Relaxed structures: amorphous Hf57Si34Al9 oxynitride with 23% N

A learned potential made each cell by melting and quenching, and DFT then relaxed it at 0 K.

A cell of the glass, with its volume free (Al3Hf21N15O50Si13), relaxed in r2SCAN+rVV10:
102
Lattice="10.6638 0 0 0 10.6638 0 0 0 10.6638" pbc="T T T"
O 5.291 2.395 0.08
Si 7.699 9.485 0.128
O 8.068 0.419 0.201
Si 5.832 5.962 0.286
Al 4.121 0.96 0.41
O 2.602 6.245 0.426
O 7.354 6.531 0.417
O 4.987 7.382 0.387
O 2.298 1.246 0.467
O 0.704 9.931 0.528
O 5.005 10.096 0.644
Hf 1.727 8.265 0.782
Hf 10.435 4.64 1.024
Hf 10.07 0.718 1.431
O 0.089 2.683 1.413
O 3.407 3.848 1.361
N 9.647 6.8 1.424
O 5.847 4.877 1.559
O 7.306 9.041 1.613
Al 5.073 3.221 1.675
Si 2.791 5.3 1.754
O 4.05 1.546 2.129
Hf 2.001 2.407 2.1
O 8.767 4.344 2.213
O 3.156 8.761 2.254
Hf 5.254 8.88 2.269
O 9.852 9.448 2.394
N 1.298 4.882 2.498
Hf 7.742 6.17 2.452
N 8.562 1.227 2.721
Si 10.06 7.845 2.732
O 3.741 6.035 2.77
O 6.074 7.179 3.004
O 0.795 0.861 3.079
O 5.962 2.614 3.098
N 0.988 7.521 3.339
Hf 7.861 3.016 3.446
Hf 8.174 10.07 3.512
N 6.137 10.068 3.731
O 2.771 2.649 3.91
N 8.787 7.583 3.852
O 6.873 4.993 4.017
Si 1.131 5.871 3.972
Hf 4.547 1.467 4.215
Hf 5.056 5.931 4.253
Hf 2.613 8.745 4.293
O 3.665 10.386 4.42
Si 0.222 0.693 4.641
O 2.478 5.496 4.905
O 9.434 0.028 4.994
N 10.432 5.549 4.971
N 4.389 7.816 4.998
O 4.737 3.717 5.206
O 0.372 2.217 5.266
Si 9.328 6.856 5.308
O 1.178 10.16 5.266
N 8.13 3.078 5.483
Hf 2.734 3.576 5.651
Hf 5.603 9.458 5.653
O 5.704 0.866 5.895
Hf 9.961 3.718 6.038
O 8.126 6.135 6.085
O 3.235 1.722 6.188
O 2.032 8.008 6.221
O 9.872 8.093 6.341
Hf 6.442 3.858 6.369
O 5.445 5.821 6.421
Al 0.693 9.03 6.551
O 7.216 8.663 6.749
Hf 3.76 7.297 7.031
O 1.431 4.007 7.092
N 4.365 9.439 7.382
Hf 4.455 1.036 7.503
Hf 6.966 6.743 7.622
N 5.564 2.755 7.954
O 7.508 4.751 7.996
Hf 8.835 9.196 8.011
N 9.896 3.434 8.089
O 0.239 9.764 8.078
O 8.364 0.455 8.233
O 2.654 6.255 8.379
O 1.597 1.888 8.51
Si 0.908 3.362 8.536
O 5.231 7.286 8.491
O 8.629 7.198 8.704
Si 8.659 4.108 8.974
O 3.853 0.467 9.348
Hf 1.49 0.184 9.521
Si 6.044 3.221 9.499
Hf 4.726 9.007 9.515
O 6.804 9.262 9.462
Si 8.597 1.341 9.558
Si 1.683 5.927 9.623
N 7.774 2.855 9.746
O 5.649 4.835 9.752
N 1.174 4.327 9.913
O 2.673 8.975 9.889
O 10.18 1.244 10.009
N 0.499 7.075 10.016
O 9.199 5.214 10.067
Si 9.444 7.041 10.272
O 9.109 8.802 10.28

A cell of the glass, with its volume free (Al3Hf21N15O50Si13), relaxed in r2SCAN+rVV10:
102
Lattice="10.9318 0 0 0 10.9318 0 0 0 10.9318" pbc="T T T"
O 8.365 0.816 0.01
Hf 9.508 9.989 0.098
O 5.785 0.45 0.244
Si 4.76 1.711 0.256
O 0.189 0.108 0.543
Si 8.792 2.243 0.707
N 7.508 3.304 0.922
N 5.823 5.256 0.913
O 5.343 8.169 1.012
Hf 0.051 6.69 1.074
Si 6.367 6.866 1.052
O 1.361 2.419 1.233
O 0.96 4.979 1.59
Si 0.387 1.198 1.687
O 4.894 2.159 1.811
O 8.8 9.421 1.798
O 9.821 1.904 1.948
Si 1.619 3.667 2.217
O 3.638 10.128 2.232
O 7.21 7.12 2.434
Si 4.8 8.885 2.387
Hf 6.105 3.765 2.455
O 1.231 7.329 2.571
O 3.168 3.895 2.652
O 9.787 6.24 2.776
Al 7.667 8.783 2.915
N 1.035 0.583 3.141
O 7.18 1.99 3.191
O 4.125 7.677 3.205
N 6.057 9.709 3.228
Hf 5.384 0.777 3.332
Si 2.561 10.787 3.389
Al 2.492 7.772 3.648
N 0.913 3.517 3.819
O 6.767 4.987 3.898
Hf 0.496 5.67 3.929
N 3.578 0.905 4.196
O 5.152 2.989 4.241
Hf 8.308 6.286 4.264
O 2.179 9.422 4.258
Hf 3.077 2.911 4.469
O 9.176 1.08 4.719
Si 7.715 1.692 4.702
N 7.983 8.218 4.672
Hf 0.154 1.638 4.777
N 1.868 6.88 5.102
O 6.6 0.563 5.166
N 10.026 5.734 5.354
Hf 6.648 9.457 5.536
Hf 5.737 4.401 5.642
O 7.58 2.992 5.653
O 3.618 4.324 5.773
O 1.774 2.23 5.932
O 4.769 9.077 6.005
O 0.254 10.723 6.068
Hf 1.573 9.132 6.198
O 5.074 6.248 6.399
O 7.545 5.403 6.467
Hf 2.985 6.105 6.564
O 10.296 2.347 6.717
O 8.57 9.927 7.047
Hf 10.391 6.183 7.218
O 2.71 10.372 7.212
O 0.23 8.061 7.389
O 6.691 8.451 7.449
N 1.356 5.248 7.549
Hf 10.012 0.435 7.595
Hf 1.077 3.069 7.594
Hf 7.935 3.512 7.593
N 5.815 3.663 7.569
O 2.677 7.872 7.624
Hf 6.317 6.378 7.982
Hf 4.39 9.034 7.961
O 3.25 2.516 8.209
Si 8.162 8.782 8.155
O 8.104 1.568 8.253
O 9.848 4.336 8.283
N 8.698 7.174 8.447
O 0.856 1.283 8.565
Si 4.523 3.483 8.649
O 5.07 10.877 8.587
Hf 2.728 0.601 8.942
O 3.757 4.927 8.919
O 5.006 7.429 8.976
O 10.463 9.997 9.015
Al 2.081 5.318 9.317
Hf 1.07 8.493 9.309
N 7.349 4.951 9.376
Hf 6.799 0.475 9.496
O 7.836 9.653 9.537
O 1.03 3.941 9.747
O 2.609 9.628 9.665
Si 10.351 4.198 9.907
Si 8.433 6.243 9.894
N 5.39 2.935 10.093
O 1.542 6.712 10.207
O 9.732 2.828 10.427
N 9.805 5.603 10.619
O 3.311 1.289 10.702
Si 6.551 4.166 10.708
O 7.511 7.19 10.835
O 10.709 8.346 10.913

A cell of the glass, with its volume free (Al4Hf20N14O47Si11), relaxed in r2SCAN+rVV10:
96
Lattice="10.6505 0 0 0 10.6505 0 0 0 10.6505" pbc="T T T"
Hf 5.406 6.505 0.184
N 10.333 6.6 0.434
O 4 1.306 0.609
O 0.052 3.446 0.698
O 3.396 9.466 0.783
Si 10.612 1.833 0.971
Hf 5.264 10.385 1.026
Hf 5.001 2.975 1.371
O 8.214 7.915 1.538
N 1.412 1.121 1.584
O 4.753 4.987 1.616
O 8.104 5.326 1.596
Si 9.131 6.604 1.664
O 9.401 1.23 1.834
O 7.22 9.99 1.802
Hf 1.622 9.583 1.867
O 6.874 3.082 1.978
O 5.942 7.074 2.167
Si 6.865 8.444 2.493
O 5.41 1.177 2.644
Si 7.53 4.3 2.73
O 3.23 2.862 2.808
O 5.216 9.172 2.755
O 10.578 9.235 2.799
Si 2.26 1.554 2.997
Hf 8.873 10.354 3.028
O 2.929 0.07 3.226
O 2.494 8.239 3.181
O 2.696 5.588 3.309
N 9.685 6.521 3.357
Hf 4.761 5.897 3.461
O 8.827 3.805 3.617
O 6.572 5.048 3.842
Hf 1.191 6.805 3.775
N 7.598 8.564 4.034
Si 6.039 1.202 4.147
Si 9.657 5.01 4.245
O 7.588 0.718 4.293
Hf 3.988 9.37 4.273
N 1.472 1.874 4.463
Hf 2.388 3.839 4.56
N 0.594 4.812 4.605
O 5.879 2.601 4.877
Al 8.685 7.352 4.866
O 4.65 7.553 4.998
O 4.205 4.675 5.056
O 9.636 10.298 5.08
O 5.383 10.614 5.081
Hf 0.759 0.324 5.605
O 9.067 5.671 5.677
N 1.231 7.135 5.775
O 2.379 9.552 5.878
Hf 7.459 9.786 5.87
Hf 5.715 3.992 6.28
O 1.898 3.834 6.545
O 6.102 6.107 6.549
O 8.531 8.079 6.464
Si 5.132 7.451 6.622
Hf 0.473 5.432 6.693
Si 2.091 8.176 6.773
N 6.093 8.666 7.25
N 0.422 1.108 7.374
N 7.496 3.89 7.435
N 3.537 7.419 7.436
O 7.384 0.3 7.535
O 5.022 2.464 7.462
Al 1.278 2.689 7.73
O 4.156 4.821 7.92
Hf 7.759 6.254 7.931
O 10.413 3.738 7.994
O 9.986 6.411 8.159
O 1.271 8.472 8.174
Si 8.793 3.581 8.413
O 1.645 5.612 8.52
Si 3.253 6.025 8.514
Al 9.854 0.767 8.71
Hf 6.531 1.952 8.738
Al 4.105 3.298 8.809
O 3.23 10.422 8.893
O 8.652 2.078 9.037
Hf 7.022 9.349 8.974
O 9.221 9.852 9.116
N 2.404 2.78 9.161
O 6.332 5.978 9.253
O 8.164 7.695 9.313
Hf 10.18 8.072 9.418
O 8.795 4.71 9.577
Hf 2.928 8.634 9.656
O 6.336 0.368 9.997
N 5.454 3.118 10.03
Hf 0.108 4.947 10.017
Hf 2.377 1.047 10.126
O 0.198 1.148 10.125
N 3.535 6.635 10.058
O 5.645 8.575 10.416
O 1.093 8.988 10.62

A cell of the glass, with its volume free (Al3Hf21N15O50Si13), relaxed in r2SCAN+rVV10:
102
Lattice="10.6413 0 0 0 10.6413 0 0 0 10.6413" pbc="T T T"
O 4.773 4.472 0.071
O 9.822 0.302 0.179
Hf 5.253 2.191 0.181
O 3.556 7.993 0.183
N 9.107 8.502 0.234
Hf 8.966 2.107 0.355
N 9.901 5.714 0.45
N 0.26 3.008 0.573
N 4.559 0.279 0.72
Si 10.297 7.372 0.722
O 7.096 6.078 0.863
Al 2.791 10.534 1.015
Si 5.663 9.698 1.091
O 7.938 3.691 1.35
Si 8.457 5.278 1.282
O 4.781 6.572 1.494
O 6.928 10.442 1.782
O 2.332 1.401 1.876
Si 1.269 2.749 1.892
Si 3.582 7.96 1.902
Hf 8.861 9.842 1.921
Hf 4.075 4.694 2.03
O 8.922 1.335 2.225
N 5.16 2.864 2.189
N 2.351 9.185 2.192
N 2.301 3.946 2.412
N 10.591 7.594 2.435
N 5.106 8.727 2.448
Hf 6.517 7.018 2.668
O 2.901 6.709 2.826
Al 3.861 1.744 2.938
O 7.848 8.411 2.857
N 8.563 5.585 2.967
Hf 6.939 3.643 3.129
Si 1 8.84 3.18
O 10.589 10.125 3.194
O 0.403 2.508 3.318
O 5.644 5.233 3.44
Si 9.954 6.408 3.558
O 4.859 0.625 3.905
O 0.724 5.665 4.131
Hf 6.245 9.696 4.09
Hf 9.547 1.188 4.166
O 8.024 10.501 4.312
N 8.078 2.692 4.439
Si 2.329 6.595 4.398
O 3.083 2.274 4.487
Hf 1.586 3.628 4.632
O 3.074 5.083 4.795
N 6.385 7.5 4.792
N 1.415 8.158 4.77
O 9.346 7.118 4.966
O 5.636 3.424 5.213
O 3.699 7.235 5.273
Hf 5.138 5.69 5.482
Si 7.762 7.028 5.643
Si 7.032 2.705 5.706
Hf 4.364 1.368 5.824
O 10.521 1.945 5.841
O 5.023 9.755 5.9
O 7.316 5.518 6.074
O 10.218 10.135 6.101
O 6.427 1.258 6.211
Hf 3.007 8.909 6.257
O 2.781 0.274 6.443
O 1.05 4.196 6.476
Hf 10.41 8.205 6.57
O 8.212 7.908 6.923
Si 10.262 0.869 7.024
O 7.667 3.112 7.129
O 3.375 2.663 7.259
O 5.039 5.151 7.341
O 1.254 6.677 7.406
O 9.612 5.621 7.539
Si 0.55 5.213 7.574
O 1.507 8.988 7.707
Al 5.322 9.61 7.679
O 8.913 0.969 7.912
N 4.094 8.353 8.024
O 4.823 0.621 8.136
Hf 7.889 4.813 8.133
O 0.717 0.842 8.245
Hf 7 1.376 8.264
O 6.929 9.865 8.313
O 9.746 8.786 8.391
Hf 2.78 1.022 8.458
Hf 4.051 4.012 8.636
O 5.841 3.062 8.903
O 6.963 6.497 8.975
Hf 2.493 7.627 9.035
O 0.946 4.68 9.083
Hf 7.893 8.315 9.118
O 3.462 5.91 9.243
N 8.959 3.741 9.522
Hf 0.211 9.791 9.653
O 3.399 2.364 9.851
O 2.144 10.375 10.025
Si 10.438 4.293 10.195
Hf 5.222 6.636 10.177
O 7.111 1.418 10.307
O 0.901 7.88 10.392
O 6.17 8.573 10.557

A cell of the glass, with its volume free (Al3Hf21N15O50Si13), relaxed in r2SCAN+rVV10:
102
Lattice="10.7447 0 0 0 10.7447 0 0 0 10.7447" pbc="T T T"
Si 7.829 8.272 0.021
Si 2.375 6.105 0.102
O 5.663 3.575 0.206
N 9.033 9.437 0.248
Si 2.607 0.227 0.349
O 1.65 1.617 0.445
O 0.823 6.666 0.47
Hf 0.198 8.755 0.458
O 8.812 1.42 1
Hf 6.951 2.143 1.127
N 7.971 4.319 1.069
Si 9.184 10.647 1.449
O 10.587 4.563 1.527
O 7.414 7.762 1.563
O 0.117 10.574 1.557
O 3.532 3.371 1.652
O 2.737 5.915 1.733
O 2.731 10.44 1.853
O 4.926 8.62 2.006
N 5.394 1.116 2.064
O 5.465 5.976 2.064
O 10.321 7.896 2.241
Si 6.006 7.451 2.414
Si 4.341 2.323 2.613
Al 4.098 5.042 2.641
Hf 9.138 3.908 2.73
Hf 0.657 6.147 2.661
Hf 4.478 10.225 3.029
N 8.461 10.284 2.952
O 7.59 2.505 3.132
Hf 1.169 0.78 3.197
O 5.134 3.514 3.401
O 3.332 1.455 3.531
N 10.264 2.12 3.494
Hf 8.663 8.23 3.488
N 9.305 5.851 3.642
Al 8.642 1.145 3.825
O 1.331 4.627 3.98
N 6.572 7.767 3.997
O 1.516 7.274 4.107
O 0.297 10.24 4.242
O 2.839 9.962 4.348
O 3.998 5.582 4.353
O 6.844 5.129 4.715
Hf 6.455 3.143 4.873
O 8.865 3.692 5.032
Si 8.479 5.316 5.022
O 5.197 10.614 5.029
O 1.631 1.746 5.142
O 7.426 1.239 5.236
Hf 0.309 3.241 5.172
O 9.754 8.353 5.165
Hf 1.269 8.868 5.273
Hf 5.379 6.797 5.409
Hf 2.317 5.899 5.557
Hf 3.253 0.727 5.663
O 4.525 2.383 5.816
O 3.602 7.563 5.871
Si 6.533 0.054 5.984
O 7.395 9.475 6.144
O 0.648 4.905 6.368
O 8.625 5.814 6.513
Al 9.034 9.151 6.545
O 6.172 3.799 6.809
O 2.119 10.235 6.829
O 9.978 10.571 6.869
N 3.148 4.5 6.97
N 1.216 7.536 6.996
O 0.1 2.499 7.123
Si 4.477 3.475 7.115
O 6.073 0.609 7.445
N 5.98 6.789 7.411
Si 9.97 1.214 7.687
O 8.487 1.793 7.779
O 9.163 7.887 7.783
Hf 1.364 4.209 8.133
Si 10.678 7.256 8.065
Hf 7.745 6.293 8.182
Hf 2.254 8.931 8.366
N 4.222 9.276 8.447
Hf 6.907 2.687 8.483
N 4.761 2.766 8.596
O 10.572 5.738 8.704
O 2.057 2.345 8.872
Hf 5.035 7.511 9.097
O 10.609 0.854 9.179
O 0.389 8.281 9.246
N 7.797 4.427 9.262
Hf 5.518 10.566 9.254
Si 0.766 2.005 9.841
O 10.679 3.388 9.833
N 6.515 8.817 9.835
N 2.493 4.708 9.935
O 3.089 7.296 9.945
O 6.764 1.33 10.022
Hf 3.625 3.045 10.234
O 6.039 6.115 10.204
O 8.622 6.897 10.187
O 1.843 9.865 10.231
O 3.96 0.762 10.403
Hf 9.638 5.003 10.511
Si 6.776 4.765 10.674

A cell of the glass, with its volume free (Al4Hf20N14O47Si11), relaxed in r2SCAN+rVV10:
96
Lattice="10.6081 0 0 0 10.6081 0 0 0 10.6081" pbc="T T T"
O 3.437 10.255 0.001
O 3.004 3.676 0.164
Hf 3.577 1.62 0.312
O 5.474 1.749 0.32
Si 1.975 7.373 0.456
N 5.892 8.805 0.485
O 7.743 0.036 0.602
N 5.492 5.479 0.745
O 0.772 6.283 0.738
O 8.644 6.532 0.718
O 8.208 4.113 0.781
Hf 7.305 2.146 1.064
Al 4.179 9.127 1.156
Hf 0.544 1.297 1.651
N 2.68 8.23 1.711
Si 8.523 5.365 1.865
N 2.546 0.922 2.185
O 8.709 8.697 2.223
Hf 6.902 9.514 2.232
O 6.254 3.329 2.292
Si 5.864 4.888 2.282
N 9.017 2.277 2.652
N 1.033 3.034 2.727
O 0.246 10.194 2.673
O 6.856 0.829 2.811
O 9.741 4.945 2.857
N 7.225 5.769 2.888
O 4.826 9.41 2.901
Hf 2.143 9.54 3.246
O 4.636 5.092 3.313
Si 10.137 3.422 3.361
Si 7.956 1.531 3.786
Hf 2.471 2.217 3.917
Hf 9.581 9.027 3.928
O 4.443 2.199 4.117
O 7.061 8.584 4.056
O 0.81 8.211 4.211
O 8.894 0.366 4.432
Al 7.269 6.816 4.37
O 1.6 0.597 4.74
O 2.925 5.963 4.84
Si 4.491 5.545 4.863
Hf 5.189 8.807 4.915
O 8.958 7.205 4.96
O 3.175 8.819 4.988
N 7.076 2.314 5.08
N 10.153 3.094 5.109
Si 5.395 2.716 5.283
N 5.647 6.761 5.367
Hf 10.548 1.004 5.775
Hf 1.942 7.355 5.79
O 2.183 3.112 5.902
N 4.958 4.25 5.917
O 9.924 9.652 6.006
O 6.097 10.054 6.08
O 0.305 5.744 6.161
Hf 8.435 3.35 6.295
O 8.175 5.39 6.393
Si 9.432 6.483 6.375
Al 0.769 4.02 6.637
O 5 1.859 6.701
O 8.76 1.304 7.067
Hf 6.731 0.879 7.197
O 3.068 6.658 7.266
O 1.326 8.873 7.316
Si 10.297 9.009 7.437
O 0.9 1.033 7.533
Hf 6.064 5.364 7.508
Hf 3.447 3.048 7.583
N 9.572 7.526 7.677
O 9.955 3.389 7.754
O 7.161 3.427 7.855
O 1.799 4.161 8.174
Si 3.71 7.26 8.615
O 3.549 8.859 8.586
O 4.644 4.273 8.663
N 5.36 6.877 8.679
O 9.997 9.938 8.743
O 3.158 1.499 8.849
O 6.539 10.49 8.827
Hf 10.106 1.428 8.977
O 7.533 5.658 8.985
Hf 2.087 10.123 8.961
O 10.185 5.508 9.273
Hf 8.701 4.089 9.384
O 8.019 8.419 9.747
O 8.335 2.08 9.793
Hf 9.832 7.409 9.872
N 2.95 6.415 9.97
Hf 1.254 4.638 10.109
O 1.077 8.411 10.066
Si 7.04 9.678 10.097
O 0.913 0.702 10.339
O 0.035 3.064 10.317
Al 4.164 4.972 10.264
Hf 6.559 6.868 10.323
